Relaxed crystal structures

La4MgMo2O12 (R-3), relaxed in HSE06:
{"group": "R-3", "cell": {"a": 5.64, "c": 25.841}, "sites": [["La", "6c", 0, 0, 0.1321], ["La", "6c", 0, 0, 0.2887], ["Mg", "3a", 0, 0, 0], ["Mo", "6c", 0, 0, 0.4215], ["O", "18f", 0.2429, 0.3431, 0.0437], ["O", "18f", 0.5792, 0.5735, 0.1227]]}
